Relaxed structures from a DFT study of these cases:
- Fe on Ga's site with added H near the interface of amorphous Al2O3 on amorphous InGaZnO4
- Fe on Ga's site near the interface of amorphous Al2O3 on amorphous InGaZnO4

They can include metastable forms and reference structures, such as a clean host or a free molecule. Learned potentials proposed many of the starting structures, and made any amorphous part.

A periodic cell (Al52FeGa19HIn20O158Zn20, net moment 4 μB), relaxed in r2SCAN:
271
Lattice="11 0 0 0 11 0 0 0 25.6374" pbc="T T T"
O 7.575 9.491 0.213
O 0.278 9.924 0.235
Ga 8.292 3.763 0.317
In 2.564 3.954 0.497
Zn 6.951 0.263 0.69
Zn 3.553 0.546 0.686
O 5.7 7.191 0.651
Ga 5.686 5.305 1.078
O 8.96 5.34 1.095
In 3.571 7.52 1.081
O 1.384 7.727 1.13
In 9.41 9.096 1.052
O 5.844 3.234 1.173
In 10.943 6.15 1.173
O 3.831 5.393 1.306
O 3.079 2.208 1.642
O 9.077 2.671 1.607
Zn 10.981 2.897 1.647
O 3.338 9.816 1.592
O 0.399 0.974 1.74
Zn 1.461 9.649 1.846
O 0.926 4.478 2.172
O 5.813 0.294 2.343
O 9.636 7.549 2.529
O 8.785 10.611 2.452
Ga 5.787 2.124 2.574
O 6.384 5.555 2.863
Zn 8.437 5.82 2.959
Ga 10.359 0.305 3.09
O 4.285 7.699 3.086
Ga 2.831 2.027 3.439
Zn 8.845 2.881 3.511
O 0.39 9.731 3.495
In 4.258 9.88 3.495
O 1.042 6.718 3.696
O 7.152 2.095 3.821
O 4.583 2.686 3.891
Zn 4.979 4.698 3.98
Ga 1.324 4.876 3.971
Ga 10.724 7.981 3.971
In 7.368 10.925 4.128
O 2.887 0.36 4.159
O 1.606 3.008 4.344
O 9.351 4.556 4.256
Zn 2.865 7.117 4.274
In 6.022 7.324 4.291
O 6.02 9.389 4.448
O 10.089 1.468 4.486
O 3.192 5.186 4.561
O 7.921 6.896 4.994
Zn 1.583 10.184 5.05
O 2.944 8.833 5.125
Ga 5.705 2.428 5.505
O 6.165 4.236 5.533
O 8.755 10.065 5.474
Zn 0.106 2.956 5.649
O 10.64 8.125 5.768
O 6.563 0.887 5.932
O 0.838 4.916 5.899
In 8.274 4.993 5.965
O 5.034 6.826 6.112
In 2.778 4.061 6.389
In 9.758 0.541 6.491
O 4.132 2.347 6.587
In 8.651 8.242 6.59
Zn 0.279 6.546 6.744
O 0.811 10.745 6.743
In 3.854 8.29 6.94
O 9.711 2.629 7.026
Zn 2.731 0.939 7.08
O 1.482 2.519 7.149
O 4.112 10.403 7.296
Zn 5.638 5.395 7.358
O 9.394 6.308 7.387
O 1.723 7.692 7.626
In 6.332 10.829 7.667
O 7.423 4.434 7.797
O 7.02 8.818 7.795
Ga 0.804 9.307 7.933
O 3.978 4.522 8.042
O 8.413 0.421 8.144
In 8.071 2.559 8.518
O 6.06 1.89 8.636
Ga 4.394 2.723 8.554
O 10.095 9.061 8.633
In 0.228 3.02 8.768
Zn 8.536 5.516 9.021
O 3.302 1.186 9.113
O 4.16 8.331 9.055
O 5.9 6.127 9.23
Ga 3.847 10.237 9.2
O 1.94 9.775 9.386
O 10.919 1.109 9.552
O 9.444 3.809 9.645
Zn 2.263 7.575 9.593
In 6.291 8.155 9.655
O 5.655 10.417 9.792
O 1.69 3.805 10.002
In 9.325 10.918 9.994
Zn 1.627 0.545 10.121
Ga 9.969 7.901 10.132
O 8.311 7.055 10.223
Ga 4.65 5.306 10.285
O 4.553 3.423 10.379
O 0.466 6.922 10.367
Zn 6.094 1.278 10.547
O 8.052 1.516 10.594
O 3.115 6.305 10.761
Ga 2.915 2.978 11.198
O 9.748 9.364 11.313
In 1.208 5.283 11.507
O 2.198 1.379 11.724
In 9.211 2.858 11.707
Zn 7.546 6.268 11.947
Fe 4.336 7.582 11.898
O 6.04 8.578 11.923
O 3.41 9.395 11.93
O 5.484 5.935 11.967
O 5.245 1.242 12.256
O 10.94 3.76 12.275
O 8.12 4.52 12.392
Zn 5.051 10.346 12.418
O 2.868 4.208 12.548
O 10.134 1.102 12.758
Ga 0.95 1.296 13.054
Ga 9.775 8.925 13.105
Zn 4.465 4.825 13.316
O 8.324 7.706 13.254
Ga 2.215 9.197 13.302
H 2.59 6.451 13.397
O 0.536 8.283 13.444
O 3.146 7.245 13.48
Ga 5.975 2.024 13.71
O 0.779 5.639 13.672
O 7.821 2.193 13.812
Ga 6.705 8.433 13.751
O 5.91 3.833 14.047
O 1.494 10.786 13.96
Al 0.108 4.048 14.054
Al 7.792 4.071 14.061
O 6.285 10.192 14.088
O 1.018 2.558 14.335
O 9.488 9.932 14.596
Al 0.637 7.006 14.705
In 9.337 1.056 14.786
O 9.481 3.885 14.838
O 7.464 5.587 15.037
O 3.108 9.199 15.034
O 5.708 7.613 15.209
O 4.117 5.701 15.32
O 5.343 1.447 15.393
Al 3.661 7.51 15.382
O 10.194 7.239 15.642
Al 1.976 10.428 15.681
Al 6.213 10.928 15.688
Al 5.821 5.672 15.806
O 1.984 6.803 15.791
O 3.086 3.404 15.852
Al 1.421 2.532 16.083
O 0.689 4.287 16.117
Al 2.47 5.053 16.095
Al 8.623 6.498 16.061
Al 9.815 8.99 16.078
O 7.856 0.293 16.241
O 2.258 1.006 16.314
O 10.543 1.891 16.45
Al 4.606 2.755 16.42
O 8.169 8.257 16.354
O 0.473 9.658 16.372
Al 9.838 3.596 16.656
O 5.742 4.104 16.783
O 5.521 9.755 16.795
Al 6.498 8.218 16.928
O 8.08 2.81 17.224
O 8.924 5.151 17.202
O 3.97 7.675 17.305
O 6.648 6.396 17.353
Al 7.283 4.318 17.622
O 2.729 10.149 17.656
Al 7.91 1.158 17.779
O 4.301 1.933 17.937
O 2.542 5.219 17.869
Al 4.2 9.321 17.87
Al 2.636 1.065 18.15
O 1.542 2.588 18.068
Al 0.979 9.588 18.086
Al 2.731 6.885 18.344
O 10.319 3.52 18.496
O 6.492 0.538 18.647
Al 1.155 4.319 18.629
O 1.374 7.96 18.576
O 10.179 9.105 18.554
Al 10.893 1.803 18.654
O 6.732 8.504 18.71
O 0.884 0.214 18.828
O 9.333 0.825 18.763
O 0.115 5.761 18.877
Al 7.198 6.79 19.142
Al 9.456 5.054 19.21
O 7.464 4.744 19.33
O 8.936 6.843 19.33
Al 10.689 7.446 19.278
Al 5.123 1.515 19.477
O 4.548 9.353 19.643
Al 9.477 10.311 19.662
Al 6.383 9.972 19.797
O 3.336 0.884 19.889
O 3.457 6.754 19.956
O 1.865 4.259 20.345
O 5.946 6.392 20.346
O 0.448 1.924 20.452
O 5.992 2.805 20.456
O 7.992 10.182 20.517
Al 0.979 0.208 20.724
Al 6.153 4.628 20.786
Al 4.846 7.767 20.754
O 5.567 0.355 20.881
O 9.772 4.716 20.94
O 2.064 9.763 20.85
O 0.104 7.483 21.005
Al 3.755 10.474 20.962
Al 2.947 5.482 21.06
O 10.447 10.378 21.086
Al 1.295 3.013 21.48
O 6.205 8.781 21.459
O 4.375 4.576 21.628
Al 6.598 1.664 21.826
Al 0.057 5.79 21.817
Al 1.661 8.182 21.777
O 3.616 8.264 22.013
Al 7.589 9.622 22.145
O 1.828 6.292 22.161
O 8.265 2.347 22.253
O 7.187 4.863 22.298
Al 8.871 4.205 22.391
O 1.004 0.479 22.537
O 2.691 2.468 22.497
O 0.435 3.989 22.642
O 3.867 10.945 22.767
Al 4.142 3.381 22.918
Al 10.608 10.253 22.878
O 6.98 0.108 23.01
O 9.06 9.087 22.994
O 5.609 2.41 23.128
O 9.781 5.949 23.088
Al 2.47 0.87 23.315
O 0.766 8.867 23.277
O 5.023 6.443 23.586
Al 4.144 7.914 23.64
Al 6.577 5.765 23.708
Al 9.276 7.471 23.766
Al 5.347 10.836 23.754
Al 8.708 1.738 23.878
O 10 0.543 24.188
O 9.311 3.554 24.206
O 7.576 7.173 24.191
Al 0.096 3.95 24.337
O 5.359 9.128 24.252
O 4.054 3.485 24.685
O 2.827 8.053 24.767
O 2.148 0.549 24.974
Al 5.711 2.655 25.023
Al 1.043 8.402 25.015
O 6.689 4.612 25.093
O 5.195 0.822 25.233
O 7.501 1.961 25.181
O 0.989 5.167 25.213
O 10.264 7.673 25.229
Al 6.559 8.23 25.206
O 0.583 2.59 25.346
Al 0.443 0.756 25.509

A periodic cell (Al52FeGa19HIn20O158Zn20, charge -1, net moment 5 μB), relaxed in r2SCAN:
271
Lattice="11 0 0 0 11 0 0 0 25.6374" pbc="T T T"
O 7.587 9.482 0.199
O 0.297 9.913 0.211
Ga 8.298 3.757 0.31
In 2.567 3.944 0.492
O 5.702 7.175 0.628
Zn 6.991 0.26 0.712
Zn 3.572 0.54 0.696
In 9.424 9.089 1.043
Ga 5.69 5.291 1.072
O 8.96 5.337 1.077
In 3.575 7.512 1.083
O 1.391 7.718 1.123
O 5.846 3.226 1.161
In 10.949 6.14 1.18
O 3.836 5.384 1.29
O 3.087 2.204 1.642
O 9.088 2.667 1.594
Zn 10.991 2.887 1.646
O 3.344 9.806 1.586
O 0.402 0.961 1.725
Zn 1.466 9.643 1.84
O 0.94 4.469 2.161
O 5.813 0.293 2.334
O 8.776 10.623 2.413
O 9.641 7.544 2.52
Ga 5.785 2.124 2.571
O 6.388 5.543 2.848
Zn 8.439 5.819 2.952
Ga 10.353 0.299 3.074
O 4.284 7.689 3.083
Ga 2.83 2.027 3.441
Zn 8.853 2.88 3.505
O 0.386 9.727 3.482
In 4.252 9.873 3.498
O 1.044 6.712 3.681
O 7.156 2.099 3.807
O 4.583 2.686 3.889
Zn 4.981 4.7 3.979
Ga 1.322 4.87 3.97
Ga 10.724 7.975 3.969
In 7.362 10.926 4.115
O 2.882 0.358 4.153
O 9.375 4.557 4.234
O 1.593 3.004 4.331
Zn 2.865 7.112 4.281
In 6.027 7.319 4.287
O 6.019 9.384 4.44
O 10.09 1.468 4.463
O 3.192 5.181 4.561
O 7.932 6.885 4.973
Zn 1.576 10.182 5.048
O 2.942 8.833 5.122
O 8.76 10.056 5.437
Ga 5.705 2.434 5.504
O 6.171 4.239 5.523
Zn 0.117 2.959 5.651
O 10.651 8.129 5.766
O 6.549 0.884 5.917
O 0.846 4.924 5.9
In 8.298 4.984 5.953
O 5.035 6.827 6.108
In 2.785 4.09 6.415
In 9.76 0.538 6.458
O 4.133 2.367 6.593
In 8.647 8.238 6.568
O 0.818 10.754 6.749
Zn 0.284 6.551 6.755
In 3.86 8.296 6.941
O 9.718 2.633 7.012
Zn 2.729 0.947 7.079
O 1.492 2.531 7.152
Zn 5.66 5.403 7.343
O 4.11 10.415 7.302
O 9.397 6.313 7.382
O 1.732 7.697 7.634
In 6.33 10.833 7.662
O 7.427 4.431 7.783
O 7.025 8.827 7.789
Ga 0.813 9.313 7.937
O 8.418 0.424 8.116
O 4.005 4.536 8.071
In 8.076 2.555 8.496
O 6.065 1.882 8.631
Ga 4.402 2.72 8.556
O 10.108 9.065 8.654
In 0.232 3.024 8.768
Zn 8.529 5.521 9.009
O 3.296 1.201 9.129
O 4.169 8.34 9.06
O 5.934 6.138 9.219
Ga 3.847 10.25 9.205
O 1.944 9.788 9.399
O 10.899 1.15 9.641
O 9.436 3.809 9.633
Zn 2.284 7.594 9.598
In 6.31 8.168 9.656
O 5.645 10.427 9.817
O 1.725 3.801 9.986
In 9.321 10.883 9.957
Zn 1.617 0.552 10.144
Ga 9.989 7.896 10.149
Ga 4.67 5.3 10.243
O 8.335 7.045 10.24
O 4.583 3.414 10.388
O 0.5 6.935 10.388
Zn 6.097 1.287 10.551
O 8.054 1.487 10.592
O 3.146 6.303 10.75
Ga 2.936 2.967 11.188
O 9.783 9.36 11.335
In 1.259 5.289 11.482
In 9.226 2.834 11.659
O 2.214 1.381 11.752
O 5.512 5.92 11.948
Zn 7.566 6.236 11.939
Fe 4.354 7.568 11.9
O 6.05 8.572 11.938
O 3.42 9.38 11.955
O 10.962 3.755 12.191
O 5.263 1.24 12.276
O 8.162 4.493 12.41
Zn 5.077 10.339 12.398
O 2.883 4.204 12.541
O 10.162 1.152 12.82
Ga 0.983 1.316 13.098
Ga 9.79 8.893 13.113
Zn 4.499 4.807 13.279
O 8.338 7.677 13.266
Ga 2.222 9.192 13.317
H 2.636 6.411 13.415
O 3.174 7.216 13.493
O 0.558 8.26 13.471
Ga 5.989 2.016 13.732
O 0.781 5.601 13.703
Ga 6.719 8.419 13.753
O 7.831 2.186 13.877
Al 0.069 4.023 13.933
O 1.502 10.787 13.984
O 5.925 3.829 14.053
Al 7.82 4.052 14.077
O 6.308 10.179 14.097
O 1.042 2.626 14.361
O 9.503 9.904 14.603
Al 0.655 6.976 14.723
In 9.347 1.025 14.809
O 9.533 3.909 14.85
O 3.107 9.177 15.048
O 7.483 5.56 15.051
O 5.722 7.594 15.213
O 4.136 5.681 15.34
O 5.356 1.428 15.412
Al 3.68 7.489 15.388
O 10.213 7.214 15.662
Al 1.984 10.411 15.701
Al 6.232 10.909 15.695
Al 5.837 5.64 15.81
O 2.003 6.773 15.805
O 3.096 3.384 15.881
Al 1.423 2.523 16.121
Al 2.514 5.039 16.132
Al 8.64 6.471 16.074
Al 9.826 8.966 16.087
O 7.875 0.254 16.262
O 2.263 0.993 16.326
O 10.556 1.874 16.436
Al 4.615 2.728 16.441
O 0.731 4.265 16.383
O 8.183 8.229 16.364
O 0.48 9.642 16.39
Al 9.87 3.578 16.677
O 5.755 4.074 16.794
O 5.534 9.738 16.799
Al 6.505 8.194 16.928
O 8.092 2.777 17.22
O 8.93 5.121 17.214
O 3.989 7.668 17.311
O 6.653 6.373 17.359
Al 7.297 4.283 17.628
O 2.737 10.133 17.667
Al 7.925 1.132 17.791
O 2.621 5.213 17.902
Al 4.216 9.312 17.877
O 4.307 1.901 17.954
O 1.551 2.534 18.117
Al 0.986 9.564 18.103
Al 2.642 1.036 18.171
Al 2.761 6.88 18.36
O 10.3 3.476 18.528
Al 1.144 4.316 18.51
O 1.388 7.936 18.58
O 10.188 9.076 18.564
O 6.505 0.514 18.655
Al 10.907 1.784 18.712
O 6.746 8.484 18.712
O 9.348 0.8 18.776
O 0.107 5.743 18.842
O 0.886 0.181 18.856
Al 7.205 6.767 19.141
Al 9.465 5.025 19.218
O 7.47 4.713 19.335
O 8.94 6.816 19.342
Al 10.696 7.415 19.274
Al 5.13 1.481 19.492
O 4.565 9.332 19.647
Al 9.493 10.284 19.673
Al 6.398 9.947 19.803
O 3.348 0.844 19.907
O 3.471 6.758 19.975
O 1.844 4.263 20.309
O 5.955 6.368 20.343
O 0.448 1.888 20.493
O 6 2.777 20.456
O 8.007 10.16 20.523
Al 0.99 0.176 20.747
Al 6.157 4.602 20.781
Al 4.865 7.744 20.768
O 2.067 9.729 20.847
O 5.585 0.326 20.89
O 9.784 4.694 20.946
Al 2.946 5.456 21.035
O 0.119 7.447 20.998
Al 3.763 10.427 20.982
O 10.456 10.35 21.101
Al 1.31 3.021 21.455
O 6.228 8.754 21.46
O 4.375 4.548 21.606
Al 6.608 1.641 21.828
Al 0.078 5.763 21.82
Al 1.672 8.154 21.776
O 3.638 8.286 22.014
O 8.272 2.329 22.247
O 1.855 6.278 22.159
Al 7.602 9.605 22.153
O 7.192 4.846 22.291
Al 8.873 4.189 22.389
O 2.696 2.45 22.477
O 1.026 0.426 22.557
O 0.47 3.989 22.639
O 3.882 10.936 22.775
Al 4.146 3.362 22.907
Al 10.62 10.224 22.892
O 6.993 0.091 23.015
O 9.07 9.067 23.001
O 5.616 2.394 23.122
O 9.794 5.931 23.086
Al 2.486 0.863 23.319
O 0.77 8.827 23.271
O 5.03 6.432 23.542
Al 4.157 7.904 23.638
Al 6.581 5.753 23.698
Al 9.287 7.449 23.769
Al 5.361 10.825 23.764
Al 8.719 1.726 23.874
O 10.008 0.531 24.182
O 9.322 3.542 24.188
O 7.582 7.157 24.183
O 5.373 9.114 24.248
Al 0.105 3.947 24.331
O 4.055 3.471 24.671
O 2.838 8.036 24.76
O 2.17 0.558 24.979
Al 5.717 2.643 25.018
Al 1.054 8.38 25.013
O 6.691 4.598 25.076
O 5.209 0.814 25.234
O 7.513 1.955 25.174
O 0.994 5.166 25.207
O 10.272 7.658 25.228
Al 6.573 8.22 25.203
O 0.588 2.584 25.335
Al 0.458 0.749 25.502

A periodic cell (Al52FeGa19HIn20O158Zn20, charge -1, net moment 5 μB), relaxed in r2SCAN:
271
Lattice="11 0 0 0 11 0 0 0 25.6374" pbc="T T T"
O 7.592 9.489 0.199
O 0.298 9.92 0.219
Ga 8.304 3.761 0.313
In 2.575 3.949 0.501
O 5.709 7.184 0.631
Zn 6.986 0.261 0.71
Zn 3.571 0.545 0.698
In 9.427 9.096 1.044
Ga 5.698 5.298 1.069
O 8.974 5.339 1.076
In 3.585 7.523 1.082
O 1.401 7.726 1.118
O 5.85 3.23 1.158
In 10.96 6.147 1.174
O 3.844 5.394 1.294
O 9.093 2.669 1.596
O 3.346 9.82 1.603
O 0.409 0.967 1.733
O 3.085 2.202 1.65
Zn 10.996 2.892 1.651
Zn 1.469 9.643 1.845
O 0.951 4.473 2.158
O 5.819 0.295 2.338
O 8.788 10.62 2.428
O 9.646 7.547 2.512
Ga 5.791 2.126 2.565
O 6.402 5.547 2.841
Zn 8.454 5.816 2.951
Ga 10.364 0.304 3.085
O 4.3 7.703 3.081
Ga 2.835 2.028 3.453
Zn 8.865 2.881 3.509
O 0.394 9.728 3.488
In 4.261 9.888 3.512
O 1.052 6.721 3.668
O 7.163 2.11 3.8
O 4.59 2.698 3.877
Zn 4.99 4.711 3.971
Ga 1.33 4.881 3.964
Ga 10.724 7.973 3.962
In 7.379 10.932 4.122
O 2.891 0.372 4.207
O 9.396 4.559 4.235
O 1.603 3.018 4.339
Zn 2.873 7.12 4.265
In 6.051 7.324 4.272
O 10.102 1.471 4.476
O 6.032 9.389 4.452
O 3.203 5.195 4.558
O 7.953 6.888 4.972
O 2.958 8.831 5.126
Zn 1.569 10.154 5.06
Ga 5.723 2.447 5.481
O 6.185 4.25 5.515
O 8.763 10.08 5.479
Zn 0.113 2.987 5.647
O 10.657 8.143 5.757
O 6.56 0.899 5.902
O 0.853 4.952 5.895
In 8.316 4.981 5.958
O 5.071 6.822 6.105
In 2.789 4.116 6.411
In 9.796 0.555 6.49
O 4.133 2.384 6.559
In 8.652 8.246 6.571
Zn 0.276 6.572 6.747
O 0.874 10.758 6.786
In 3.913 8.302 6.921
Zn 2.724 0.966 6.988
O 9.705 2.671 7.004
O 1.486 2.575 7.16
Zn 5.679 5.395 7.333
O 4.182 10.415 7.27
O 9.396 6.327 7.394
O 1.747 7.714 7.632
In 6.378 10.844 7.642
O 7.428 4.431 7.786
O 7.024 8.839 7.817
Ga 0.854 9.334 8.003
O 8.432 0.429 8.133
O 4.025 4.533 8.084
In 8.088 2.562 8.509
Ga 4.399 2.703 8.51
O 6.063 1.861 8.606
O 10.148 9.068 8.684
In 0.215 3.117 8.761
O 3.29 1.205 9.036
Zn 8.507 5.541 9.02
O 4.162 8.341 9.057
Ga 3.875 10.281 9.136
O 5.961 6.121 9.238
Zn 2.304 7.405 9.498
O 1.989 9.845 9.472
O 10.843 1.202 9.561
O 9.423 3.845 9.656
In 6.294 8.153 9.666
Zn 1.589 0.706 9.988
O 1.711 3.832 10.023
O 5.584 10.434 9.954
In 9.314 10.898 9.999
Ga 4.731 5.209 10.236
Ga 10.021 7.886 10.167
O 8.341 7.064 10.263
O 4.581 3.337 10.382
O 0.533 6.899 10.402
Zn 6.06 1.403 10.557
O 8.026 1.519 10.588
O 3.207 6.249 10.721
H 2.639 9.642 11.113
Ga 2.915 2.961 11.211
O 9.803 9.354 11.342
In 1.222 5.266 11.6
O 2.191 1.345 11.691
In 9.223 2.825 11.686
O 3.234 9.422 11.86
O 5.508 5.818 11.966
Zn 7.594 6.23 11.966
Fe 4.265 7.341 11.956
O 5.852 8.479 12.012
Zn 5.16 10.325 12.178
O 5.194 1.229 12.267
O 10.986 3.633 12.266
O 8.162 4.488 12.427
O 2.859 4.175 12.566
O 10.127 1.052 12.781
Ga 0.953 1.237 13.04
Ga 9.781 8.909 13.124
O 8.289 7.72 13.239
Zn 4.408 4.819 13.397
Ga 2.241 9.075 13.433
O 3.278 7.405 13.51
O 0.531 8.232 13.472
Ga 5.94 1.988 13.724
O 0.619 5.567 13.663
O 7.787 2.14 13.815
Ga 6.677 8.426 13.781
Al 0.076 3.949 14.047
O 1.522 10.733 13.963
O 5.896 3.802 14.056
Al 7.778 4.012 14.075
O 6.293 10.19 14.07
O 1.012 2.481 14.357
O 9.504 9.906 14.621
Al 0.641 6.927 14.685
In 9.33 1.037 14.794
O 9.467 3.769 14.859
O 7.487 5.543 15.053
O 5.743 7.587 15.244
O 3.122 9.216 15.159
O 4.143 5.678 15.321
Al 3.673 7.49 15.345
O 5.335 1.421 15.419
O 10.216 7.202 15.66
Al 1.96 10.433 15.701
Al 6.216 10.903 15.679
Al 5.842 5.655 15.821
O 1.997 6.757 15.753
O 3.095 3.383 15.853
Al 1.429 2.506 16.103
O 0.692 4.247 16.13
Al 2.479 5.03 16.09
Al 8.64 6.469 16.078
Al 9.844 8.953 16.085
O 7.854 0.275 16.247
O 2.276 0.991 16.346
Al 4.612 2.735 16.439
O 8.197 8.229 16.378
O 0.478 9.652 16.408
O 10.559 1.85 16.502
Al 9.844 3.554 16.677
O 5.75 4.085 16.8
O 5.544 9.732 16.804
Al 6.521 8.198 16.942
O 8.084 2.782 17.247
O 8.94 5.117 17.211
O 3.982 7.644 17.309
O 6.674 6.369 17.369
Al 7.294 4.295 17.634
O 2.74 10.146 17.725
Al 7.91 1.128 17.79
O 2.551 5.199 17.866
Al 4.205 9.296 17.859
O 4.306 1.925 17.963
O 1.558 2.57 18.088
Al 0.997 9.569 18.119
Al 2.647 1.045 18.179
Al 2.751 6.862 18.349
O 10.327 3.496 18.513
Al 10.895 1.777 18.648
Al 1.167 4.298 18.631
O 1.388 7.928 18.576
O 10.201 9.081 18.59
O 6.494 0.513 18.659
O 6.755 8.481 18.723
O 0.88 0.2 18.848
O 9.332 0.801 18.778
O 0.127 5.736 18.884
Al 9.47 5.028 19.22
Al 7.216 6.768 19.152
O 7.48 4.719 19.342
O 8.952 6.816 19.338
Al 10.704 7.42 19.285
Al 5.129 1.491 19.495
O 4.565 9.329 19.642
Al 9.489 10.292 19.678
Al 6.392 9.95 19.803
O 3.343 0.868 19.918
O 3.473 6.734 19.962
O 1.88 4.247 20.348
O 5.958 6.37 20.347
O 0.453 1.913 20.463
O 6.005 2.782 20.462
O 8.001 10.162 20.525
Al 0.985 0.2 20.735
Al 6.165 4.605 20.789
Al 4.862 7.748 20.754
O 2.06 9.744 20.845
O 5.58 0.331 20.892
O 9.788 4.695 20.95
O 0.116 7.46 21.011
Al 3.76 10.437 20.971
Al 2.962 5.465 21.067
O 10.452 10.375 21.105
Al 1.309 3.001 21.481
O 6.221 8.756 21.465
O 4.389 4.554 21.627
Al 6.612 1.641 21.83
Al 0.074 5.771 21.827
Al 1.669 8.168 21.779
O 3.63 8.274 22.004
O 1.849 6.284 22.166
Al 7.599 9.605 22.154
O 8.275 2.332 22.252
O 7.198 4.85 22.297
Al 8.878 4.189 22.394
O 1.022 0.463 22.547
O 2.705 2.453 22.496
O 0.466 3.988 22.645
O 3.878 10.929 22.773
Al 4.154 3.363 22.919
Al 10.62 10.242 22.89
O 6.993 0.093 23.013
O 9.073 9.074 22.999
O 5.62 2.391 23.127
O 9.793 5.936 23.091
Al 2.487 0.86 23.32
O 0.779 8.854 23.273
O 5.033 6.438 23.553
Al 4.16 7.912 23.632
Al 6.585 5.761 23.701
Al 9.29 7.458 23.769
Al 5.36 10.83 23.76
Al 8.723 1.731 23.879
O 10.012 0.536 24.187
O 9.326 3.544 24.194
O 7.586 7.167 24.183
O 5.376 9.12 24.245
Al 0.11 3.947 24.338
O 4.065 3.476 24.681
O 2.845 8.051 24.758
O 2.169 0.551 24.979
Al 5.722 2.642 25.022
Al 1.06 8.394 25.012
O 6.701 4.607 25.08
O 5.208 0.815 25.235
O 7.514 1.956 25.177
O 1.003 5.168 25.206
O 10.281 7.667 25.223
Al 6.576 8.227 25.201
O 0.595 2.585 25.341
Al 0.461 0.753 25.51
